Relaxed structures from a DFT study of an N dangling bond (backed by two Si) near the interface of Si2N2O on Si(001)

They can include metastable forms and reference structures, such as a clean host or a free molecule. Learned potentials proposed many of the starting structures, and made any amorphous part.

A reaction's end (H9N50O25Si161, net moment 1 μB), relaxed in HSE06:
245
Lattice="11.5491 0 0 0 11.5491 0 -0.0578 0.2343 28.0609" pbc="T T T"
O 7.344 7.492 0.089
N 11.337 0.224 0.166
N 3.515 3.322 0.372
Si 9.515 3.916 0.731
Si 6.554 11.498 0.677
Si 1.389 0.325 0.893
Si 5.108 3.695 0.943
Si 5.885 7.639 0.855
Si 1.359 7.749 0.913
Si 9.714 0.101 0.98
Si 10.476 7.805 1.015
Si 2.09 4.014 1.145
Si 1.898 9.797 2.038
Si 5.829 1.81 2.124
Si 9.628 5.868 2.099
Si 5.967 9.651 2.095
Si 5.587 5.718 2.189
Si 9.543 2.062 2.253
Si 9.764 9.682 2.259
Si 1.682 2.078 2.413
Si 1.926 5.972 2.373
Si 3.902 9.758 3.376
Si 3.816 1.914 3.489
Si 7.645 5.816 3.453
Si 7.642 1.992 3.599
Si 11.48 5.773 3.608
Si 7.789 9.62 3.571
Si 0.1 9.746 3.62
Si 11.372 2.041 3.748
Si 3.831 5.932 3.696
Si 3.834 0.043 4.887
Si 3.841 3.88 4.869
Si 7.679 3.94 4.902
Si 7.688 7.707 4.915
Si -0.009 7.765 4.921
Si 3.871 7.901 4.917
Si 7.707 11.582 4.913
Si 11.521 0.074 5.016
Si 11.485 3.944 5.056
Si 1.934 0.072 6.299
Si 5.764 0.062 6.257
Si 1.938 3.895 6.273
Si 5.749 3.937 6.252
Si 9.549 3.937 6.342
Si 1.931 7.788 6.274
Si 5.774 7.804 6.301
Si 9.61 7.75 6.3
Si 9.586 11.595 6.337
Si 5.768 2.01 7.61
Si 1.947 5.828 7.612
Si 5.742 5.843 7.638
Si 1.93 1.998 7.654
Si 9.587 1.995 7.668
Si 9.594 5.842 7.693
Si 1.906 9.7 7.658
Si 5.769 9.726 7.665
Si 9.584 9.676 7.687
Si -0.012 2.002 8.996
Si 3.855 2.025 8.995
Si 7.663 2.007 9.015
Si 0.019 5.802 8.982
Si 3.83 5.819 9.015
Si 7.656 5.835 9.029
Si -0.013 9.692 9.022
Si 3.837 9.717 9.021
Si 7.665 9.723 9.056
Si 0.013 7.723 10.322
Si 3.833 7.757 10.331
Si -0.01 0.096 10.363
Si 3.844 0.128 10.367
Si 7.667 0.12 10.409
Si 0.003 3.901 10.398
Si 3.824 3.906 10.417
Si 7.669 3.903 10.414
Si 7.651 7.766 10.36
Si 9.622 7.73 11.635
Si 9.622 0.108 11.727
Si 1.92 0.166 11.722
Si 5.727 7.73 11.708
Si 1.925 7.76 11.694
Si 5.734 0.131 11.773
Si 1.901 3.9 11.815
Si 5.741 3.884 11.792
Si 9.62 3.895 11.763
Si 9.635 9.656 12.946
Si 1.914 9.744 12.951
Si 5.702 9.68 12.987
Si 5.753 5.82 13.112
Si 1.929 5.874 13.114
Si 9.583 5.862 13.058
Si 9.665 1.983 13.178
Si 1.896 1.997 13.261
Si 5.727 2.013 13.255
Si 7.677 9.547 14.201
Si 3.78 9.7 14.339
Si 0.01 9.828 14.279
Si 11.501 5.995 14.39
Si 7.741 1.944 14.525
Si 3.859 5.804 14.507
Si 7.683 5.783 14.464
Si -0.025 2.04 14.692
Si 3.795 1.986 14.706
Si 7.666 11.371 15.59
Si 3.782 7.806 15.719
Si 7.606 7.756 15.727
Si -0.013 8.002 15.668
Si 0.007 4.192 15.848
Si 7.823 3.897 15.897
Si 3.804 11.441 15.91
Si 11.448 11.493 15.943
Si 3.813 4.004 16.079
Si 9.561 8.231 16.905
Si 5.855 10.689 16.893
Si 1.861 7.868 17.086
Si 5.66 8.175 17.055
Si 5.902 3.666 17.224
Si 9.373 11.124 17.162
Si 9.737 4.433 17.31
Si 1.807 4.644 17.326
Si 1.839 11.103 17.265
O 9.296 1.005 18.005
N 1.697 6.304 18.028
N 1.918 9.446 17.984
N 9.111 9.597 18.043
N 6.093 2.192 18.257
H 10.056 3.362 18.274
O 5.333 7.256 18.416
O 1.509 3.496 18.481
Si 9.779 6.593 18.459
N 1.948 0.656 18.612
N 6.311 4.686 18.62
Si 6.165 0.496 18.723
N 8.272 7.167 19.087
Si 1.741 2.206 19.422
Si 5.507 5.972 19.416
Si 8.856 1.459 19.485
Si 6.648 3.259 19.502
Si 8.313 8.861 19.47
N 11.033 7.048 19.636
N 4.87 11.215 19.601
Si 3.329 0.343 19.715
Si 1.127 6.556 19.681
Si 1.675 9.454 19.689
N 7.503 0.483 19.874
H 7.912 6.688 19.905
O 6.83 9.397 19.928
N 3.381 2.05 19.971
N 8.25 3.017 19.96
N 4.116 5.131 19.994
O 0.102 9.656 20.037
N 2.119 7.907 20.34
O 10.129 1.173 20.443
N 2.547 10.622 20.615
Si 4.127 3.415 20.662
Si 10.861 8.402 20.714
Si 5.526 10.018 20.748
O 5.718 3.119 20.839
N 1.353 5.312 20.781
O 6.271 6.474 20.819
N 0.815 2.493 20.932
N 9.247 8.809 20.927
Si 3.009 5.476 21.24
N 4.739 8.595 21.429
Si 7.5 0.341 21.59
Si 10.852 2.071 21.587
Si 8.44 3.263 21.674
O 10.049 3.495 21.779
Si 1.353 3.899 21.786
Si 3.086 8.136 21.806
N 3.069 3.883 21.878
N 6.032 11.143 21.99
H 7.7 4.436 22.118
Si 5.917 7.449 22.098
O -0.031 8.175 22.185
Si 2.431 10.778 22.29
N 8.715 10.981 22.341
N 8.047 1.771 22.483
N 3.077 6.587 22.51
Si 8.698 9.297 22.469
N 7.194 8.459 22.723
O 1.09 11.451 22.827
O 3.622 11.713 22.758
N 2.578 9.253 22.992
Si 5.146 0.333 23.228
N 10.758 1.427 23.208
Si 9.146 0.722 23.404
N 5.162 2.046 23.385
H 6.038 2.546 23.421
N 0.805 4.256 23.428
N 5.396 6.369 23.457
H 6.814 8.785 23.612
Si 11.09 8.065 23.744
Si 0.819 1.1 23.885
O 7.953 6.045 23.872
N 9.738 9.131 23.907
N 2.197 2.146 23.966
Si 3.784 5.982 23.988
N 10.528 6.492 23.95
H 4.963 8.797 24.134
Si 3.865 2.616 24.303
Si 11.315 5.091 24.413
N 3.492 4.33 24.45
Si 6.534 5.968 24.617
Si 2.159 9.355 24.648
Si 1.886 3.703 24.687
Si 9.21 5.937 24.837
N 0.862 8.199 24.848
N 5.446 11.385 24.824
H 1.702 10.683 24.915
N 8.539 11.583 24.907
N 9.879 4.353 25.03
H 5.345 10.427 25.122
O 6.556 4.483 25.259
Si 9.215 10.045 25.273
O 0.564 0.722 25.444
N 3.216 6.823 25.392
N 0.717 5.493 25.841
O 6.444 7.125 25.763
O 3.372 9.338 25.793
Si 1.517 6.97 25.862
N 4.133 2.084 25.971
Si 5.433 0.997 26.077
O 8.09 9.197 26.099
N 6.879 1.97 26.158
O 8.915 6.69 26.246
N 9.804 1.747 26.338
N 1.643 3.226 26.349
O 10.419 10.495 26.278
Si 8.269 0.99 26.375
Si 10.983 0.481 26.541
Si 9.773 3.439 26.46
Si 6.892 3.632 26.621
Si 7.703 7.716 26.597
Si 3.526 7.962 26.66
Si 2.952 2.426 27.154
Si 0.815 4.411 27.26
N 8.388 3.891 27.383
N 1.974 7.635 27.396
O 5.462 11.681 27.466
O 5.804 4.228 27.613
N 10.801 4 27.702
O 4.7 8.033 27.73
H 10.012 8.172 27.665
O 2.419 1.007 27.799
N 8.152 0.293 28.008
